Relaxed structures: F-43m VFeSb(110) on P4mm PbTiO3(100)

2 cells of VFeSb(110) on 3 of PbTiO3(100), with [1-10] along [001]; the film is strained by +1.9% and +1.8% in the plane and −1.9% along its normal. The learned potential PET-MAD placed the film on the substrate, for up to three pairs of terminations. DFT then relaxed up to 6 Å on each side of the interface, with the rest of the substrate held and the rest of the film rigid, and the same atoms of each slab alone.

The interface (22 Fe, 45 O, 15 Pb, 22 Sb, 15 Ti and 22 V atoms), relaxed in r2SCAN+rVV10:
141
Lattice="0 4.1329 0 -11.686 0 0 0 0 53.76" pbc="T T F"
O -9.741 2.581 7.013
O -5.845 2.581 7.013
O -1.95 2.581 7.013
Pb -11.676 3.959 7.025
Pb -7.781 3.959 7.025
Pb -3.886 3.959 7.025
O -9.745 0.439 8.874
O -5.849 0.439 8.874
O -1.954 0.439 8.874
Ti -9.734 2.214 8.861
Ti -5.839 2.214 8.861
Ti -1.944 2.214 8.861
O -7.793 2.579 8.893
O -3.898 2.579 8.893
O -0.002 2.579 8.893
O -9.742 2.558 10.865
O -5.847 2.558 10.865
O -1.951 2.558 10.865
Pb -11.678 4.118 10.889
Pb -7.783 4.118 10.889
Pb -3.887 4.118 10.889
O -9.738 0.443 12.799
O -5.843 0.443 12.799
O -1.948 0.443 12.799
Ti -9.738 2.231 12.799
Ti -5.843 2.231 12.799
Ti -1.948 2.231 12.799
O -7.791 2.542 12.799
O -3.895 2.542 12.799
O 0 2.542 12.799
Pb -7.791 0.016 14.747
Pb -3.895 0.016 14.747
Pb 0 0.016 14.747
O -9.738 2.542 14.747
O -5.843 2.542 14.747
O -1.948 2.542 14.747
O -9.738 0.443 16.695
O -5.843 0.443 16.695
O -1.948 0.443 16.695
Ti -9.738 2.231 16.695
Ti -5.843 2.231 16.695
Ti -1.948 2.231 16.695
O -7.791 2.542 16.695
O -3.895 2.542 16.695
O 0 2.542 16.695
Pb -7.791 0.016 18.642
Pb -3.895 0.016 18.642
Pb 0 0.016 18.642
O -9.738 2.542 18.642
O -5.843 2.542 18.642
O -1.948 2.542 18.642
O -7.773 2.534 20.534
O -9.732 0.434 20.603
O -5.818 0.462 20.592
O -1.958 0.46 20.6
Ti -9.712 2.224 20.601
Ti -5.85 2.236 20.565
Ti -1.97 2.234 20.582
O 0 2.542 20.641
O -3.913 2.561 20.577
O -9.586 2.517 22.518
O -2.071 2.558 22.52
Pb -11.627 4.081 22.52
Pb -7.857 0.072 22.552
Pb -3.938 0.079 22.566
O -5.88 2.55 22.568
O -0.036 2.376 24.246
Ti -5.864 2.326 24.439
Ti -1.93 2.256 24.397
O -9.417 0.327 24.464
O -5.877 0.493 24.475
O -3.91 2.492 24.477
Ti -9.821 2.137 24.565
O -2.024 0.395 24.67
O -7.69 2.712 24.896
V -8.536 3.941 26.236
Fe -3.727 2.444 26.413
V -2.369 0.255 26.584
Sb -11.313 0.31 26.819
Sb -5.167 0.329 26.755
Fe -9.855 2.426 26.849
Fe -6.74 0.136 28.593
Sb -8.233 2.195 28.628
Sb -2.485 2.333 28.633
V -5.385 2.334 28.675
Fe -1.112 0.272 28.788
V -11.277 2.323 28.774
Fe -3.992 2.315 30.634
Sb -11.197 0.241 30.697
V -8.289 0.191 30.654
Sb -5.376 0.247 30.674
V -2.471 0.247 30.657
Fe -9.755 2.303 30.658
Fe -6.883 0.232 32.656
Fe -1.04 0.232 32.656
V -11.226 2.3 32.658
Sb -8.295 2.298 32.656
V -5.383 2.3 32.658
Sb -2.452 2.298 32.656
Sb -11.217 0.232 34.646
V -8.305 0.233 34.648
Sb -5.374 0.232 34.646
V -2.462 0.233 34.648
Fe -9.804 2.299 34.647
Fe -3.962 2.299 34.647
Fe -6.883 0.232 36.637
Fe -1.04 0.232 36.637
V -11.226 2.3 36.639
Sb -8.295 2.298 36.637
V -5.383 2.3 36.639
Sb -2.452 2.298 36.637
Sb -11.217 0.232 38.627
V -8.305 0.233 38.629
Sb -5.374 0.232 38.627
V -2.462 0.233 38.629
Fe -9.804 2.299 38.628
Fe -3.962 2.299 38.628
Fe -6.883 0.232 40.618
Fe -1.04 0.232 40.618
V -11.226 2.3 40.62
Sb -8.295 2.298 40.618
V -5.383 2.3 40.62
Sb -2.452 2.298 40.618
Fe -9.833 2.296 42.541
Fe -3.99 2.296 42.541
V -8.344 0.234 42.559
V -2.501 0.234 42.559
Sb -11.258 0.231 42.654
Sb -5.415 0.231 42.654
Sb -8.319 2.3 44.508
Sb -2.476 2.3 44.508
Fe -6.967 0.233 44.64
Fe -1.124 0.233 44.64
V -11.238 2.299 44.713
V -5.395 2.299 44.713
V -8.456 0.236 46.379
V -2.613 0.236 46.379
Fe -9.888 2.296 46.376
Fe -4.045 2.296 46.376
Sb -11.402 0.229 46.799
Sb -5.559 0.229 46.799

The strained slab of F-43m VFeSb(110) alone (22 Fe, 22 Sb and 22 V atoms), relaxed in r2SCAN+rVV10:
66
Lattice="0 4.1329 0 -11.686 0 0 0 0 33.6" pbc="T T F"
Sb -11.391 0.243 6.606
Sb -5.548 0.243 6.606
V -8.372 0.244 7.053
V -2.529 0.244 7.053
Fe -9.869 2.309 7.051
Fe -4.026 2.309 7.051
V -11.151 2.31 8.732
V -5.308 2.31 8.732
Fe -6.932 0.244 8.766
Fe -1.089 0.244 8.766
Sb -8.259 2.31 8.918
Sb -2.416 2.31 8.918
Sb -11.232 0.244 10.787
Sb -5.389 0.244 10.787
V -8.322 0.243 10.864
V -2.478 0.243 10.864
Fe -9.789 2.31 10.867
Fe -3.946 2.31 10.867
Fe -6.866 0.244 12.819
Fe -1.023 0.244 12.819
V -11.209 2.311 12.82
Sb -8.278 2.309 12.819
V -5.366 2.311 12.82
Sb -2.435 2.309 12.819
Sb -11.2 0.243 14.809
V -8.288 0.244 14.811
Sb -5.357 0.243 14.809
V -2.445 0.244 14.811
Fe -9.787 2.31 14.809
Fe -3.944 2.31 14.809
Fe -6.866 0.244 16.8
Fe -1.023 0.244 16.8
V -11.209 2.311 16.801
Sb -8.278 2.309 16.799
V -5.366 2.311 16.801
Sb -2.435 2.309 16.799
Sb -11.2 0.243 18.79
V -8.288 0.244 18.792
Sb -5.357 0.243 18.79
V -2.445 0.244 18.792
Fe -9.787 2.31 18.79
Fe -3.944 2.31 18.79
Fe -6.866 0.244 20.781
Fe -1.023 0.244 20.781
V -11.209 2.311 20.782
Sb -8.278 2.309 20.78
V -5.366 2.311 20.782
Sb -2.435 2.309 20.78
V -8.327 0.245 22.722
V -2.484 0.245 22.722
Fe -9.816 2.308 22.703
Fe -3.973 2.308 22.703
Sb -11.241 0.242 22.817
Sb -5.398 0.242 22.817
Sb -8.302 2.311 24.671
Sb -2.459 2.311 24.671
Fe -6.949 0.244 24.802
Fe -1.106 0.244 24.802
V -11.221 2.311 24.876
V -5.378 2.311 24.876
V -8.439 0.247 26.542
V -2.596 0.247 26.542
Fe -9.871 2.308 26.539
Fe -4.028 2.308 26.539
Sb -11.385 0.24 26.962
Sb -5.542 0.24 26.962

The interface (22 Fe, 45 O, 15 Pb, 22 Sb, 15 Ti and 22 V atoms), relaxed in r2SCAN+rVV10:
141
Lattice="0 4.1329 0 -11.686 0 0 0 0 53.76" pbc="T T F"
O -11.683 2.51 6.63
O -7.788 2.51 6.63
O -3.892 2.51 6.63
O -9.738 0.468 6.74
O -5.842 0.468 6.74
O -1.947 0.468 6.74
Ti -9.741 2.236 6.818
Ti -5.845 2.236 6.818
Ti -1.95 2.236 6.818
Pb -7.791 0.076 8.483
Pb -3.896 0.076 8.483
Pb 0 0.076 8.483
O -9.738 2.512 8.628
O -5.843 2.512 8.628
O -1.948 2.512 8.628
O -9.74 0.462 10.594
O -5.844 0.462 10.594
O -1.949 0.462 10.594
Ti -9.745 2.227 10.614
Ti -5.849 2.227 10.614
Ti -1.954 2.227 10.614
O -7.79 2.549 10.591
O -3.894 2.549 10.591
O 0.001 2.549 10.591
Pb -7.791 0.016 12.527
Pb -3.895 0.016 12.527
Pb 0 0.016 12.527
O -9.738 2.542 12.527
O -5.843 2.542 12.527
O -1.948 2.542 12.527
O -9.738 0.443 14.475
O -5.843 0.443 14.475
O -1.948 0.443 14.475
Ti -9.738 2.231 14.475
Ti -5.843 2.231 14.475
Ti -1.948 2.231 14.475
O -7.791 2.542 14.475
O -3.895 2.542 14.475
O 0 2.542 14.475
Pb -7.791 0.016 16.422
Pb -3.895 0.016 16.422
Pb 0 0.016 16.422
O -9.738 2.542 16.422
O -5.843 2.542 16.422
O -1.948 2.542 16.422
O -9.738 0.443 18.37
O -5.843 0.443 18.37
O -1.948 0.443 18.37
Ti -9.738 2.231 18.37
Ti -5.843 2.231 18.37
Ti -1.948 2.231 18.37
O -7.791 2.542 18.37
O -3.895 2.542 18.37
O 0 2.542 18.37
Pb -4.027 0.037 20.344
Pb -11.567 0.054 20.285
O -1.912 2.463 20.338
O -9.848 2.561 20.313
O -5.767 2.553 20.287
Pb -7.754 4.125 20.358
Ti -1.973 2.224 22.136
O -7.796 2.424 22.087
O -5.731 0.395 22.22
O -9.883 0.442 22.278
Ti -9.652 2.264 22.348
Ti -5.909 2.214 22.355
O -3.815 2.578 22.386
O -1.97 0.45 22.498
O -0.119 2.532 22.517
Pb -11.518 0.154 24.069
O -5.775 2.445 24.116
O -9.665 2.611 24.138
Pb -4.224 0.057 24.218
Pb -8.046 0.045 24.986
O -2.556 2.388 25.533
Sb -5.951 2.318 26.902
Sb -11.404 2.267 27.115
V -3.107 2.338 27.099
Fe -9.968 0.193 27.206
Fe -4.444 0.257 27.201
V -8.678 2.277 27.329
V -5.628 0.232 28.995
Sb -2.729 0.245 29.046
Fe -1.327 2.309 28.989
V -11.524 0.218 29.051
Fe -7.196 2.283 29.086
Sb -8.539 0.216 29.191
Sb -11.547 2.29 31.047
V -2.774 2.3 31.045
Fe -10.128 0.223 31.092
Fe -4.228 0.228 31.058
V -8.613 2.288 31.107
Sb -5.667 2.294 31.056
V -11.527 0.226 33.055
Sb -8.596 0.225 33.053
V -5.684 0.226 33.055
Sb -2.753 0.225 33.053
Fe -7.184 2.292 33.053
Fe -1.341 2.292 33.053
Fe -10.106 0.225 35.044
Fe -4.263 0.225 35.044
Sb -11.518 2.291 35.043
V -8.606 2.293 35.045
Sb -5.675 2.291 35.043
V -2.763 2.293 35.045
V -11.527 0.226 37.035
Sb -8.596 0.225 37.033
V -5.684 0.226 37.035
Sb -2.753 0.225 37.033
Fe -7.184 2.292 37.034
Fe -1.341 2.292 37.034
Fe -10.106 0.225 39.024
Fe -4.263 0.225 39.024
Sb -11.518 2.291 39.024
V -8.606 2.293 39.026
Sb -5.675 2.291 39.024
V -2.763 2.293 39.026
V -11.527 0.226 41.016
Sb -8.596 0.225 41.014
V -5.684 0.226 41.016
Sb -2.753 0.225 41.014
Fe -7.184 2.292 41.015
Fe -1.341 2.292 41.015
Fe -10.134 0.223 42.938
Fe -4.291 0.223 42.938
V -8.645 2.294 42.956
V -2.802 2.294 42.956
Sb -11.559 2.29 43.051
Sb -5.716 2.29 43.051
Sb -8.62 0.226 44.905
Sb -2.777 0.226 44.905
Fe -7.268 2.292 45.036
Fe -1.425 2.292 45.036
V -11.539 0.226 45.11
V -5.696 0.226 45.11
Fe -10.189 0.223 46.773
Fe -4.346 0.223 46.773
V -8.757 2.296 46.776
V -2.914 2.296 46.776
Sb -5.86 2.288 47.196
Sb -0.017 2.288 47.196
